Relaxed structures: F-43m GaAs(110) on Fm-3m AgBr(110)

1 cell of GaAs(110) on 1 of AgBr(110), with [1-10] along [1-10]; the film is strained by +1.6% and +1.6% in the plane and −0.7% along its normal. The learned potential PET-MAD placed the film on the substrate, for up to three pairs of terminations. DFT then relaxed up to 6 Å on each side of the interface, with the rest of the substrate held and the rest of the film rigid, and the same atoms of each slab alone.

The interface (11 Ag, 12 As, 11 Br and 12 Ga atoms), relaxed in r2SCAN+rVV10:
46
Lattice="4.0586 0 0 0 5.7397 0 0 0 60.48" pbc="T T F"
Br 0.009 2.888 7.788
Ag 4.054 0.017 8.186
Ag 2.041 2.885 9.73
Br 2.025 0.016 10.034
Br 0.005 2.881 11.939
Ag 4.054 0.01 12.057
Br 2.029 0 14.02
Ag 2.029 2.87 14.02
Ag 0 0 16.049
Br 0 2.87 16.049
Br 2.029 0 18.078
Ag 2.029 2.87 18.078
Ag 0 0 20.108
Br 0 2.87 20.108
Br 2.029 0 22.137
Ag 2.029 2.87 22.137
Ag 4.031 5.683 24.15
Br 0.015 2.82 24.232
Br 2.01 5.661 26.111
Ag 2.048 2.834 26.268
Br 4.048 2.888 28.464
Ag 2.026 0.924 28.574
As 2.017 5.279 30.636
Ga 4.047 3.954 30.845
Ga 2.015 0.898 32.649
As 4.043 2.307 32.644
Ga 4.041 3.778 34.625
As 2.011 5.199 34.638
Ga 2.012 0.909 36.61
As 4.042 2.33 36.61
Ga 4.042 3.779 38.593
As 2.013 5.199 38.593
Ga 2.012 0.909 40.577
As 4.042 2.33 40.577
Ga 4.042 3.779 42.561
As 2.013 5.199 42.56
Ga 2.012 0.909 44.544
As 4.042 2.33 44.544
Ga 4.042 3.779 46.528
As 2.013 5.199 46.528
Ga 2.014 0.921 48.498
As 4.044 2.352 48.524
As 2.017 5.186 50.484
Ga 4.047 3.767 50.571
Ga 2.01 1.315 52.034
As 4.041 2.496 52.692

The slab of Fm-3m AgBr(110) alone (11 Ag and 11 Br atoms), relaxed in r2SCAN+rVV10:
22
Lattice="4.0586 0 0 0 5.7397 0 0 0 34.56" pbc="T T F"
Br 0.009 2.888 6.699
Ag 4.054 0.017 7.097
Ag 2.041 2.885 8.64
Br 2.025 0.016 8.944
Br 0.005 2.881 10.85
Ag 4.054 0.01 10.967
Br 2.029 0 12.93
Ag 2.029 2.87 12.93
Ag 0 0 14.96
Br 0 2.87 14.96
Br 2.029 0 16.989
Ag 2.029 2.87 16.989
Ag 0 0 19.018
Br 0 2.87 19.018
Br 2.029 0 21.047
Ag 2.029 2.87 21.047
Br 4.057 2.852 23.098
Ag 0.134 5.732 23.093
Br 2.304 5.669 25.091
Ag 1.758 2.94 25.181
Ag 3.742 1.452 26.695
Br 1.567 2.752 27.844

The strained slab of F-43m GaAs(110) alone (12 As and 12 Ga atoms), relaxed in r2SCAN+rVV10:
24
Lattice="4.0586 0 0 0 5.7397 0 0 0 35.84" pbc="T T F"
As 2.011 5.368 6.796
Ga 4.039 4.184 7.456
Ga 2.018 0.898 8.918
As 4.046 2.317 9.005
Ga 4.044 3.791 10.992
As 2.014 5.222 10.966
Ga 2.012 0.909 12.962
As 4.042 2.33 12.962
Ga 4.042 3.779 14.946
As 2.013 5.199 14.946
Ga 2.012 0.909 16.929
As 4.042 2.33 16.929
Ga 4.042 3.779 18.913
As 2.013 5.199 18.913
Ga 2.012 0.909 20.897
As 4.042 2.33 20.896
Ga 4.042 3.779 22.88
As 2.013 5.199 22.88
Ga 2.014 0.921 24.85
As 4.044 2.352 24.876
As 2.017 5.186 26.836
Ga 4.047 3.767 26.923
Ga 2.01 1.315 28.386
As 4.041 2.496 29.044
